Relaxed point defects in CdSnSb2 (I-42d)

Each is one defect in a periodic cell, named by the atoms that it adds and removes. Nearby atoms may have rearranged, and its site needn't be the most stable one. Unless it was free, the lattice is the bulk crystal's, which may come from another functional.

One Cd vacancy (Cd11Sb24Sn12), relaxed in r2SCAN+rVV10:
47
Lattice="-9.7959 3.2653 -6.4522 -3.2653 9.7959 6.4522 -13.0613 6.5306 -25.8087" pbc="T T T"
Sb -17.977 8.162 -24.184
Sb -14.708 8.186 -21.002
Sb -17.951 11.432 -20.984
Sb -21.179 14.703 -20.966
Sn -13.107 6.524 -19.355
Cd -16.323 9.814 -19.347
Sn -19.509 13.106 -19.304
Sb -17.77 14.976 -18.038
Sb -11.432 8.165 -17.749
Sb -14.695 11.473 -17.74
Cd -16.411 13.214 -16.283
Sn -19.537 16.27 -16.203
Cd -9.812 6.531 -16.121
Sn -13.069 9.81 -16.12
Sb -11.447 4.909 -14.495
Sb -14.728 8.156 -14.518
Sb -14.717 14.685 -14.541
Cd -13.103 6.539 -12.875
Cd -13.058 13.058 -12.93
Sb -8.137 4.9 -11.252
Sb -11.419 8.171 -11.29
Sb -14.71 11.412 -11.32
Sb -18.038 14.706 -11.241
Cd -13.069 9.797 -9.686
Sn -16.338 13.053 -9.685
Sn -9.856 6.478 -9.621
Cd -6.672 3.177 -9.531
Sb -8.143 8.216 -8.16
Sb -11.403 11.405 -8.076
Sn -6.622 6.51 -6.458
Cd -9.779 9.748 -6.458
Sn -13.04 13.059 -6.445
Sb -8.354 4.642 -5.154
Sb -11.416 8.132 -4.828
Cd -9.715 6.382 -3.368
Sn -6.603 3.317 -3.303
Sb -8.192 8.106 -1.661
Sb -4.907 4.892 -1.629
Sb -1.351 1.466 -1.306
Sb -11.66 11.596 -1.298
Sn -3.235 3.202 -0.044
Cd -6.518 6.549 0.009
Sn -9.79 9.841 -0.034
Sb -4.885 8.167 1.661
Sb -8.112 11.396 1.699
Sn -3.172 6.579 3.295
Cd -6.368 9.881 3.382

Ag in place of one Cd atom (AgCd23Sb48Sn24, charge -1), relaxed in r2SCAN+rVV10:
96
Lattice="-9.7959 -9.7959 -6.4522 9.7959 -9.7959 -6.4522 6.5306 -6.5306 12.9044" pbc="T T T"
Sb 1.559 -18.016 -11.359
Cd 0.027 -16.349 -9.711
Sb -1.634 -17.948 -8.086
Sb 1.63 -14.708 -8.08
Sn 0 -19.59 -6.467
Cd 3.266 -16.322 -6.457
Sn 0.001 -13.062 -6.458
Sn -6.546 -13.039 -6.485
Cd 3.284 -9.795 -6.451
Sn 6.559 -13.041 -6.427
Ag 9.796 -9.796 -6.448
Sb 8.234 -11.371 -4.903
Sb 4.884 -21.222 -4.848
Sb 1.641 -17.956 -4.846
Sb -1.653 -14.691 -4.846
Sb 4.886 -14.689 -4.849
Sb -4.905 -11.425 -4.84
Sb 1.649 -11.427 -4.846
Sb -1.654 -8.163 -4.843
Sb 4.908 -8.165 -4.839
Cd 9.772 -13.033 -3.254
Cd 3.264 -19.589 -3.23
Sn -0.008 -16.326 -3.226
Sn 6.529 -16.32 -3.229
Cd -3.276 -13.053 -3.234
Cd 3.265 -13.065 -3.226
Sn -6.554 -9.757 -3.248
Sn -0.002 -9.797 -3.227
Sn 6.556 -9.829 -3.246
Cd -3.267 -6.521 -3.226
Cd 3.274 -6.539 -3.239
Sb 1.637 -21.214 -1.613
Sb 4.9 -17.969 -1.611
Sb -4.899 -14.684 -1.618
Sb 1.623 -14.679 -1.612
Sb 8.166 -14.673 -1.623
Sb -1.637 -11.441 -1.612
Sb 4.897 -11.438 -1.616
Sb 11.432 -11.436 -1.635
Sb -4.899 -8.148 -1.619
Sb 1.63 -8.147 -1.617
Sb -1.635 -4.9 -1.62
Sb 4.898 -4.914 -1.615
Cd 6.534 -19.6 -0.001
Sn 3.256 -16.328 0.005
Sn 9.794 -16.321 -0.001
Cd -6.535 -13.053 -0.011
Cd -0.013 -13.067 0.011
Cd 6.527 -13.064 0
Sn -3.27 -9.786 0.001
Sn 3.258 -9.802 0.001
Cd 0.001 -6.516 -0.002
Cd 6.535 -6.539 -0.01
Sb 4.91 -21.236 1.604
Sb 1.606 -17.955 1.621
Sb 8.153 -17.962 1.61
Sb -1.629 -14.694 1.627
Sb 4.904 -14.694 1.616
Sb 11.446 -14.693 1.61
Sb 1.61 -11.428 1.618
Sb 8.146 -11.421 1.607
Sb -1.615 -8.158 1.609
Sb 4.904 -8.161 1.608
Sb 1.622 -4.878 1.605
Sn 3.264 -19.602 3.216
Sn 9.809 -19.587 3.231
Cd 6.53 -16.331 3.225
Sn -3.302 -13.078 3.243
Sn 3.249 -13.07 3.236
Sn 9.798 -13.054 3.224
Cd -0.01 -9.798 3.234
Cd 6.521 -9.796 3.227
Sn 3.255 -6.521 3.22
Cd -0.046 -16.363 3.257
Cd 13.082 -16.289 3.252
Sb 4.887 -17.948 4.836
Sb 11.446 -17.949 4.838
Sb 1.604 -14.708 4.837
Sb 8.168 -14.711 4.835
Sb -1.638 -11.432 4.832
Sb 4.886 -11.419 4.841
Sb 1.633 -8.175 4.836
Sb 8.156 -8.176 4.844
Sb 14.759 -14.764 4.897
Cd 3.248 -16.325 6.45
Sn 13.085 -13.087 6.423
Sn -0.029 -13.078 6.479
Sn 6.53 -13.063 6.451
Cd 3.267 -9.787 6.464
Cd 9.797 -9.8 6.452
Sn 6.52 -6.531 6.466
Sb 1.64 -11.429 8.054
Sb 8.171 -11.429 8.063
Sb 4.882 -8.165 8.084
Sn 6.556 -9.778 9.7
Sb 8.093 -8.103 11.354

One interstitial H atom (Cd12HSb24Sn12, charge +1), loosely relaxed in r2SCAN+rVV10:
49
Lattice="3.2653 -9.7959 -6.4522 3.2653 9.7959 -6.4522 9.7959 -3.2653 6.4522" pbc="T T T"
Cd 6.541 -3.276 -9.723
Sn 9.881 -0.074 -9.654
Cd 6.142 3.521 -9.43
Sb 4.887 -4.881 -8.112
Sb 8.147 -1.658 -8.094
Sb 4.802 1.572 -8.026
Sn 6.633 -6.468 -6.58
Cd 3.315 -3.217 -6.503
Cd 9.79 -3.246 -6.469
Sn 6.554 0.004 -6.476
Sn 13.03 -0.009 -6.481
Sb 5.107 -8.396 -5.12
Sb 4.888 -1.604 -4.858
Sb 8.192 1.642 -4.87
Sb 4.88 4.898 -4.879
Sb 8.194 -4.89 -4.847
Sb 14.669 -4.932 -4.843
Sb 11.384 -1.61 -4.847
H 4.415 -7.202 -4.031
Cd 9.819 -6.544 -3.273
Sn 6.519 -3.261 -3.279
Sn 13.01 -3.288 -3.278
Cd 3.25 0.003 -3.252
Sn 6.554 3.286 -3.29
Cd 9.773 6.506 -3.263
Cd 9.774 0.013 -3.231
Sb 11.374 -11.415 -1.676
Sb 4.937 1.615 -1.694
Sb 11.43 1.627 -1.651
Sb 8.179 -8.13 -1.641
Sb 4.905 -4.904 -1.636
Sb 11.406 -4.924 -1.637
Sb 1.61 -1.613 -1.647
Sb 8.143 -1.626 -1.645
Sb 8.144 4.927 -1.63
Sn 9.782 3.26 -0.058
Cd 12.9 6.471 -0.098
Cd 6.534 -6.54 -0.034
Sn 3.247 -3.263 -0.045
Sn 9.781 -3.263 -0.045
Cd 6.534 0.008 -0.039
Cd 13.011 0.012 0.006
Sb 11.4 -8.092 1.51
Sb 8.123 -4.878 1.57
Sb 4.93 -1.656 1.554
Sb 11.418 -1.647 1.594
Sb 8.151 1.63 1.57
Sn 9.765 -6.504 3.17
Sn 9.786 -0.004 3.181

One interstitial H atom (Cd12HSb24Sn12, charge -1), relaxed in r2SCAN+rVV10:
49
Lattice="3.2653 -9.7959 -6.4522 3.2653 9.7959 -6.4522 9.7959 -3.2653 6.4522" pbc="T T T"
Cd 6.514 -3.254 -9.731
Sb 4.929 -4.873 -8.067
Sb 8.177 -1.66 -8.104
Sb 4.947 1.654 -8.138
Sn 6.567 -6.52 -6.461
Cd 3.296 -3.254 -6.456
Cd 9.822 -3.27 -6.485
Sn 6.55 0.002 -6.51
Cd 3.397 3.16 -6.37
Sb 4.899 -8.163 -4.867
Sb 14.71 -4.876 -4.897
Sb 11.465 -1.618 -4.905
Sb 8.172 1.699 -4.926
Sb 8.196 -4.876 -4.829
Sb 4.899 -1.596 -4.848
Sb 4.927 4.916 -4.843
Cd 9.733 -0.025 -3.412
Cd 3.258 -6.475 -3.34
Sn 13.069 -3.262 -3.262
Sn 6.553 -9.785 -3.244
Sn 6.514 -3.263 -3.24
Sn 6.545 3.26 -3.233
Cd 9.701 -6.497 -3.096
Cd 3.278 -0.06 -3.139
Sn 12.809 3.021 -3.062
Sb 1.58 -1.741 -1.705
Sb 8.157 -1.605 -1.666
Sb 8.2 4.94 -1.664
Sb 11.46 -11.449 -1.638
Sb 4.885 -4.924 -1.648
Sb 11.448 -4.882 -1.605
Sb 4.934 1.615 -1.596
Sb 8.108 -8.165 -1.518
Sb 10.985 1.114 -1.182
Sn 3.269 -3.246 -0.051
Cd 0.084 -0.031 -0.079
H 9.897 0.211 -0.101
Sn 9.887 -9.768 -0.018
Cd 6.582 -6.369 0.045
Sn 9.822 -3.214 -0.016
Cd 6.608 0.034 0.017
Sn 9.689 3.277 0.058
Sb 11.408 -8.059 1.623
Sb 4.921 -1.61 1.568
Sb 8.281 -4.867 1.656
Sb 11.499 -1.686 1.692
Sb 8.06 1.695 1.753
Cd 6.571 -3.24 3.134
Sn 9.822 0.015 3.21

One interstitial H atom (Cd12HSb24Sn12, atomic moments summing to 0.5 μB), relaxed in r2SCAN+rVV10:
49
Lattice="3.2653 -9.7959 -6.4522 3.2653 9.7959 -6.4522 9.7959 -3.2653 6.4522" pbc="T T T"
Cd 6.532 -3.234 -9.765
Sn 9.807 -0.076 -9.606
Cd 6.265 3.471 -9.48
Sb 4.841 -4.805 -8.193
Sb 4.86 1.574 -8.053
Sb 8.139 -1.74 -8.028
Sn 6.567 -6.402 -6.606
Cd 3.305 -3.22 -6.498
Sn 6.552 -0.032 -6.467
Cd 9.804 -3.296 -6.415
Sb 5.184 -8.458 -5.219
Sb 14.664 -4.899 -4.888
Sb 11.408 -1.613 -4.856
Sb 8.181 1.637 -4.876
Sb 4.886 4.898 -4.879
Sb 8.187 -4.912 -4.812
Sb 4.869 -1.605 -4.843
H 4.471 -7.286 -4.1
Sn 13.024 -3.281 -3.272
Sn 6.537 -3.244 -3.272
Sn 6.527 3.257 -3.276
Cd 9.756 6.505 -3.252
Cd 9.806 -6.549 -3.226
Cd 3.231 0.018 -3.244
Cd 9.781 0.008 -3.248
Sb 11.368 -11.393 -1.707
Sb 4.899 1.62 -1.661
Sb 11.439 1.618 -1.659
Sb 8.172 -8.152 -1.616
Sb 4.927 -4.885 -1.626
Sb 11.412 -4.905 -1.623
Sb 1.602 -1.601 -1.63
Sb 8.141 -1.595 -1.628
Sb 8.138 4.901 -1.63
Sn 9.779 3.242 -0.058
Cd 12.889 6.526 -0.109
Sn 9.795 -9.787 -0.018
Cd 6.537 -6.537 -0.025
Sn 9.766 -3.254 -0.045
Sn 3.256 -3.245 -0.033
Cd 6.486 -0.002 -0.016
Cd 13.046 0 -0.017
Sb 11.438 -8.101 1.549
Sb 8.121 -4.876 1.582
Sb 4.906 -1.645 1.607
Sb 11.415 -1.632 1.578
Sb 8.107 1.642 1.559
Sn 9.77 0.025 3.149
Sn 9.782 -6.502 3.173

One interstitial B atom (BCd12Sb24Sn12, charge +3), loosely relaxed in r2SCAN+rVV10:
49
Lattice="3.2653 -9.7959 -6.4522 3.2653 9.7959 -6.4522 9.7959 -3.2653 6.4522" pbc="T T T"
Sn 9.788 -0.045 -9.67
Cd 6.483 -3.239 -9.634
Cd 6.549 3.225 -9.608
Sb 4.92 -4.907 -8.047
Sb 8.076 -1.577 -8.047
Sb 4.838 1.685 -8.008
Cd 3.321 -9.778 -6.393
Sn 6.498 -6.554 -6.429
Cd 9.755 -3.066 -6.418
Sn 13.061 0.014 -6.38
Sn 6.517 0.07 -6.397
Cd 9.811 3.237 -6.424
Cd 3.45 3.413 -6.365
Sb 8.187 -4.871 -4.951
Sb 4.899 -1.672 -4.889
Sb 4.904 -8.165 -4.772
Sb 14.731 -4.807 -4.758
Sb 8.183 1.661 -4.76
Sb 4.952 5.1 -4.803
Sb 11.389 -1.552 -4.745
Sn 6.489 -3.368 -3.281
Cd 3.415 -0.007 -3.267
Sn 13.025 -3.211 -3.197
Sn 6.541 3.361 -3.242
Cd 9.499 -6.39 -3.082
Cd 9.673 -0.079 -3.122
Sb 11.456 -4.993 -1.683
Sb 4.886 1.724 -1.66
Sb 8.05 5.135 -1.654
Sb 8.136 -8.228 -1.57
Sb 4.901 -4.946 -1.573
Sb 8.042 -1.746 -1.601
Sb 1.637 -1.532 -1.646
Sb 11.349 -11.528 -1.482
Sb 11.214 1.742 -1.52
Sn 9.682 -3.468 -0.08
Sn 3.346 -3.154 -0.067
Cd 6.425 0.017 -0.098
Cd 13.072 -6.548 -0.034
Sn 9.702 3.629 -0.003
B 10.726 0.295 0.239
Sb 8.827 1.155 1.093
Sb 11.294 -1.621 1.462
Sb 11.547 -8.221 1.614
Sb 4.968 -1.586 1.628
Sb 8.163 -5.029 1.73
Cd 6.583 -3.246 3.174
Sn 9.956 -6.627 3.255
Sn 9.816 -0.157 3.451

One interstitial B atom (BCd12Sb24Sn12, charge +1), relaxed in r2SCAN+rVV10:
49
Lattice="3.2653 -9.7959 -6.4522 3.2653 9.7959 -6.4522 9.7959 -3.2653 6.4522" pbc="T T T"
Cd 6.35 -3.098 -9.569
Sn 9.727 0.028 -9.594
Sb 5.768 0.738 -8.849
Sb 4.807 -4.802 -7.957
Sb 8.308 -1.828 -7.986
Cd 4.225 2.616 -7.644
Sn 6.485 -6.465 -6.41
Cd 16.277 -3.238 -6.383
Sn 13.041 0.021 -6.404
Sn 6.306 6.566 -6.444
Cd 9.899 -3.382 -6.296
Cd 3.211 -3.2 -6.309
Sn 6.734 -0.153 -6.324
Cd 9.828 3.366 -6.296
Sb 14.514 -4.905 -4.917
Sb 4.419 4.932 -4.905
Sb 4.83 -8.084 -4.773
Sb 8.067 -4.823 -4.732
Sb 4.83 -1.522 -4.744
Sb 11.356 -1.548 -4.747
Sb 8.18 1.708 -4.716
Cd 3.246 0.273 -3.279
Sn 6.306 3.322 -3.33
Cd 3.267 -6.334 -3.163
Sn 12.933 -3.309 -3.231
Cd 9.713 6.631 -3.18
Cd 9.639 -6.457 -3.097
Sn 6.426 -3.196 -3.116
Cd 9.782 0.06 -3.046
Sn 12.985 3.307 -3.048
Sb 1.609 -1.45 -1.654
Sb 8.058 4.899 -1.698
Sb 11.423 -11.398 -1.593
Sb 8.079 -8.126 -1.485
Sb 11.363 -4.887 -1.505
Sb 8.098 -1.575 -1.503
Sb 4.872 1.698 -1.531
Sb 4.847 -4.851 -1.435
Sb 11.434 1.582 -1.273
Sn 9.57 3.244 0.007
Sn 9.873 -3.097 0.073
Cd 6.419 -0.011 0.097
B 12.729 0.433 0.232
Sb 11.591 -1.187 1.486
Sb 11.329 -8.095 1.731
Sb 8.196 -4.75 1.747
Sb 4.735 -1.651 1.655
Sb 7.951 1.695 1.721
Sn 9.744 0.137 3.241

One interstitial B atom (BCd12Sb24Sn12, charge -3), loosely relaxed in r2SCAN+rVV10:
49
Lattice="3.2653 -9.7959 -6.4522 3.2653 9.7959 -6.4522 9.7959 -3.2653 6.4522" pbc="T T T"
Cd 6.565 -3.297 -9.752
Sb 8.292 -1.769 -8.056
Sb 5.066 1.613 -8.065
Sb 5.246 -4.66 -7.657
Sn 6.685 -0.051 -6.439
Sn 6.8 -6.531 -6.307
Cd 9.877 -3.309 -6.235
Cd 3.401 -3.063 -6.247
Cd 3.358 2.417 -6.013
Sb 4.794 4.791 -5.018
Sb 4.952 -8.188 -4.878
Sb 14.715 -4.876 -4.938
Sb 11.483 -1.503 -4.698
Sb 4.865 -1.309 -4.661
Sb 8.302 1.642 -4.746
Sb 8.469 -5.105 -4.548
Cd 3.245 -6.451 -3.401
Sn 6.502 -3.341 -3.434
Cd 2.947 0.389 -3.335
Sn 6.642 3.477 -3.335
Sn 6.594 -9.821 -3.223
Cd 10.263 -7.082 -3.189
Sn 13.162 -3.257 -3.236
Sn 12.759 2.903 -3.072
Cd 9.938 0.131 -2.889
Sn 12.819 -8.632 -2.832
Sb 1.556 -1.681 -1.904
Sb 4.838 1.809 -1.865
Sb 11.74 -11.197 -1.834
Sb 8.117 -1.773 -1.78
Sb 8.243 5.305 -1.814
Sb 11.567 -5.032 -1.714
Sb 4.894 -4.932 -1.692
Sb 8.239 -8.204 -1.573
Cd 6.179 -0.215 -0.534
Sb 11.165 1.094 -0.476
Sn 9.752 -3.461 -0.232
Sn 3.169 -3.267 -0.185
Sn 9.685 3.489 -0.244
Sn 9.934 -9.898 -0.041
Cd 6.536 -6.524 -0.033
Sb 7.897 1.54 0.869
B 9.899 0.555 1.371
Sb 11.394 -8.05 1.539
Sb 4.853 -1.642 1.456
Sb 8.223 -5.004 1.576
Sb 10.62 -1.582 1.701
Cd 6.822 -3.025 2.975
Cd 9.872 -3.265 6.282

One interstitial B atom (BCd12Sb24Sn12, atomic moments summing to 0.5 μB), relaxed in r2SCAN+rVV10:
49
Lattice="3.2653 -9.7959 -6.4522 3.2653 9.7959 -6.4522 9.7959 -3.2653 6.4522" pbc="T T T"
Cd 6.328 -3.083 -9.551
Sn 9.721 0.023 -9.591
Sb 5.738 0.727 -8.859
Sb 8.306 -1.832 -7.976
Sb 4.794 -4.801 -7.945
Cd 4.327 2.656 -7.576
Sn 6.48 -6.477 -6.42
Cd 16.277 -3.244 -6.399
Sn 13.031 0.023 -6.416
Sn 6.34 6.616 -6.439
Cd 9.909 -3.389 -6.289
Sn 6.702 -0.163 -6.32
Cd 9.797 3.345 -6.289
Sb 14.514 -4.904 -4.927
Sb 4.469 5.013 -4.892
Sb 4.818 -8.09 -4.769
Sb 11.332 -1.526 -4.752
Sb 8.047 -4.817 -4.746
Sb 4.78 -1.513 -4.738
Sb 8.157 1.705 -4.712
Sn 12.904 -3.318 -3.253
Cd 3.21 0.315 -3.287
Sn 6.308 3.346 -3.32
Cd 3.25 -6.331 -3.166
Cd 9.725 6.593 -3.185
Cd 9.635 -6.458 -3.128
Sn 6.397 -3.193 -3.132
Cd 9.748 0.061 -3.029
Sn 12.952 3.278 -3.043
Sb 1.597 -1.455 -1.682
Sb 8.076 4.884 -1.667
Sb 11.418 -11.398 -1.598
Sb 8.073 -8.117 -1.496
Sb 11.344 -4.9 -1.533
Sb 8.092 -1.621 -1.515
Sb 4.881 1.697 -1.536
Sb 4.836 -4.853 -1.438
Sb 11.477 1.531 -1.26
Sn 9.603 3.203 0.004
Cd 12.987 -6.45 0.137
Sn 9.876 -3.115 0.114
Cd 6.454 -0.007 0.071
B 12.821 0.485 0.278
Sb 11.63 -1.138 1.448
Sb 11.316 -8.094 1.722
Sb 8.171 -4.82 1.749
Sb 4.779 -1.617 1.668
Sb 7.973 1.678 1.723
Sn 9.769 0.115 3.235

One interstitial B atom (BCd12Sb24Sn12, charge +2, atomic moments summing to 0.5 μB), loosely relaxed in r2SCAN+rVV10:
49
Lattice="3.2653 -9.7959 -6.4522 3.2653 9.7959 -6.4522 9.7959 -3.2653 6.4522" pbc="T T T"
Sn 9.797 -0.052 -9.664
Cd 6.46 -3.266 -9.64
Cd 6.522 3.226 -9.611
Sb 8.043 -1.574 -8.065
Sb 4.918 -4.919 -8.022
Sb 4.774 1.707 -8.02
Cd 3.287 -3.282 -6.463
Cd 9.723 -3.095 -6.462
Cd 3.362 -9.794 -6.377
Sn 6.519 -6.556 -6.423
Sn 13.068 0 -6.364
Sn 6.461 0.083 -6.443
Cd 9.804 3.249 -6.41
Cd 3.445 3.507 -6.363
Sb 8.197 -4.874 -4.929
Sb 4.901 -1.661 -4.87
Sb 4.918 -8.156 -4.757
Sb 14.742 -4.817 -4.775
Sb 11.369 -1.593 -4.785
Sb 8.142 1.648 -4.812
Sb 4.996 5.139 -4.806
Sn 6.506 -3.352 -3.257
Cd 3.388 0.052 -3.31
Sn 6.542 3.356 -3.255
Sn 13.01 -3.236 -3.22
Cd 9.583 -0.152 -3.222
Cd 9.525 -6.423 -3.087
Sn 13.167 3.124 -3.111
Sb 11.457 -5.012 -1.678
Sb 1.659 -1.526 -1.675
Sb 4.905 1.71 -1.655
Sb 8.057 5.134 -1.682
Sb 8.138 -8.233 -1.554
Sb 4.896 -4.947 -1.581
Sb 8.057 -1.765 -1.551
Sb 11.096 1.647 -1.591
Sb 11.363 -11.55 -1.453
Sn 3.38 -3.114 -0.078
Cd 6.509 0.081 -0.064
Sn 9.731 -3.468 -0.021
Sn 9.724 3.624 -0.041
B 10.777 0.312 0.287
Sb 8.872 1.18 1.122
Sb 11.312 -1.57 1.485
Sb 11.522 -8.197 1.634
Sb 5.009 -1.55 1.618
Sb 8.178 -5.054 1.747
Cd 6.605 -3.244 3.163
Sn 9.785 -0.14 3.474

One interstitial P atom (Cd12PSb24Sn12, charge -3), loosely relaxed in r2SCAN+rVV10:
49
Lattice="3.2653 -9.7959 -6.4522 3.2653 9.7959 -6.4522 9.7959 -3.2653 6.4522" pbc="T T T"
Cd 6.461 -0.216 -12.666
Cd 6.492 -2.725 -9.816
Sn 9.812 -0.058 -9.619
Sb 5.138 -4.958 -8.358
Sb 8.183 -1.589 -7.877
Sb 4.607 2.19 -7.885
Cd 3.573 -3.174 -6.865
Sn 6.405 0.228 -6.568
Sn 6.504 -6.587 -6.463
Cd 9.949 -3.293 -6.448
Sn 13.057 0.013 -6.432
Cd 9.766 3.198 -6.366
Sn 6.515 6.406 -6.437
Cd 2.93 3.429 -5.746
Sb 8.16 -4.882 -4.891
Sb 14.244 -4.941 -4.941
Sb 4.923 -1.602 -4.923
Sb 4.859 -8.225 -4.771
Sb 11.26 -1.446 -4.791
Sb 8.025 1.727 -4.753
Sb 4.884 5.053 -4.579
Cd 3.211 -6.459 -3.256
Sn 6.53 -3.242 -3.265
Sn 13.15 -2.915 -3.261
Cd 9.75 -6.389 -3.132
Cd 3.425 -0.041 -3.131
Cd 9.694 0.274 -3.072
Cd 9.823 6.389 -3.066
Sn 6.637 3.491 -3.031
Sb 12.322 1.199 -2.228
Sb 11.536 -4.727 -1.719
Sb 8.161 -8.128 -1.589
Sb 4.954 -4.946 -1.621
Sb 8.142 -1.608 -1.593
Sb 1.704 -1.596 -1.539
Sb 5.026 1.64 -1.538
Sb 11.448 -11.536 -1.449
Sb 8.45 4.722 -1.235
Sn 9.399 2.036 -0.677
P 11.805 2.457 -0.079
Sn 9.765 -3.316 -0.043
Cd 6.473 -0.117 0.193
Sb 11.772 -8.11 1.217
Sb 8.196 -4.946 1.634
Sb 4.88 -1.812 1.726
Sb 11.263 -1.836 1.842
Sb 8.008 1.608 1.792
Sn 10.232 -6.454 2.908
Sn 9.659 -0.041 3.327

One interstitial P atom (Cd12PSb24Sn12, charge -1), relaxed in r2SCAN+rVV10:
49
Lattice="3.2653 -9.7959 -6.4522 3.2653 9.7959 -6.4522 9.7959 -3.2653 6.4522" pbc="T T T"
Cd 6.661 -3.059 -9.66
Sn 9.794 -0.058 -9.656
Cd 6.421 3.296 -9.701
Sb 5.057 -4.939 -8.224
Sb 8.211 -1.584 -7.883
Sb 4.595 2.156 -7.845
Cd 3.51 -3.162 -6.735
Sn 6.395 0.184 -6.58
Cd 9.892 -3.395 -6.521
Sn 6.536 6.454 -6.478
Sn 6.487 -6.572 -6.406
Cd 16.275 -3.354 -6.397
Cd 9.719 3.25 -6.44
Sb 8.186 -4.91 -4.858
Sb 4.93 -1.593 -4.894
Sb 11.347 -1.627 -4.921
Sb 4.827 -8.218 -4.774
Sb 8.102 1.641 -4.83
Sb 14.61 -4.694 -4.556
Sb 5.016 4.942 -4.64
Sn 6.552 -3.235 -3.277
Cd 9.714 0.002 -3.315
Cd 9.837 6.442 -3.245
Cd 9.751 -6.472 -3.134
Sn 13.025 -2.927 -3.09
Cd 3.325 -0.166 -3.106
Sn 6.604 3.232 -3.099
Sb 12.066 1.102 -2.253
Sb 4.912 -4.922 -1.686
Sb 11.467 -4.796 -1.653
Sb 11.375 -11.515 -1.555
Sb 8.117 -8.144 -1.595
Sb 1.567 -1.721 -1.596
Sb 8.14 -1.564 -1.614
Sb 4.883 1.589 -1.547
Sb 8.332 4.78 -1.533
P 12.07 2.489 -0.176
Sn 9.75 -3.258 -0.052
Sn 9.782 -9.787 -0.025
Cd 6.496 -0.025 0.079
Sn 9.79 3.291 0.365
Cd 12.698 0.178 0.713
Sb 11.718 -8.156 1.246
Sb 8.174 -4.944 1.543
Sb 4.899 -1.716 1.638
Sb 11.3 -1.85 1.833
Sb 8.058 1.592 1.768
Sn 10.054 -6.584 2.864
Sn 9.729 -0.055 3.323

One interstitial P atom (Cd12PSb24Sn12, charge -2, atomic moments summing to 0.5 μB), loosely relaxed in r2SCAN+rVV10:
49
Lattice="3.2653 -9.7959 -6.4522 3.2653 9.7959 -6.4522 9.7959 -3.2653 6.4522" pbc="T T T"
Cd 6.459 -0.19 -12.685
Cd 6.474 -2.757 -9.831
Sn 9.805 -0.019 -9.629
Sb 5.118 -4.949 -8.351
Sb 8.17 -1.577 -7.915
Sb 4.691 2.081 -7.828
Cd 3.561 -3.191 -6.833
Sn 6.498 -6.578 -6.468
Sn 6.452 0.187 -6.49
Sn 6.498 6.402 -6.452
Cd 9.913 -3.257 -6.429
Sn 13.049 0.038 -6.423
Cd 9.77 3.203 -6.421
Cd 2.948 3.384 -5.747
Sb 14.244 -4.934 -4.967
Sb 8.17 -4.888 -4.896
Sb 4.906 -1.613 -4.902
Sb 4.845 -8.201 -4.779
Sb 11.288 -1.44 -4.743
Sb 8.081 1.735 -4.743
Sb 4.889 5.032 -4.588
Sn 6.546 -3.24 -3.273
Cd 3.191 -6.466 -3.236
Cd 9.818 -6.385 -3.188
Sn 13.18 -2.939 -3.235
Cd 3.399 -0.063 -3.112
Cd 9.816 6.425 -3.09
Cd 9.708 0.281 -3.014
Sn 6.64 3.478 -3.04
Sb 12.326 1.183 -2.213
Sb 11.553 -4.74 -1.714
Sb 8.203 -8.109 -1.629
Sb 4.948 -4.931 -1.639
Sb 8.125 -1.591 -1.581
Sb 5.006 1.64 -1.555
Sb 1.663 -1.623 -1.55
Sb 11.42 -11.527 -1.442
Sb 8.442 4.756 -1.264
Sn 9.486 2.141 -0.621
Sn 9.768 -3.306 -0.062
P 11.886 2.461 -0.033
Cd 6.403 -0.14 0.164
Sb 11.746 -8.098 1.258
Sb 8.151 -4.909 1.588
Sb 4.835 -1.806 1.725
Sb 8.001 1.528 1.74
Sb 11.263 -1.858 1.844
Sn 10.149 -6.43 2.879
Sn 9.667 -0.059 3.332
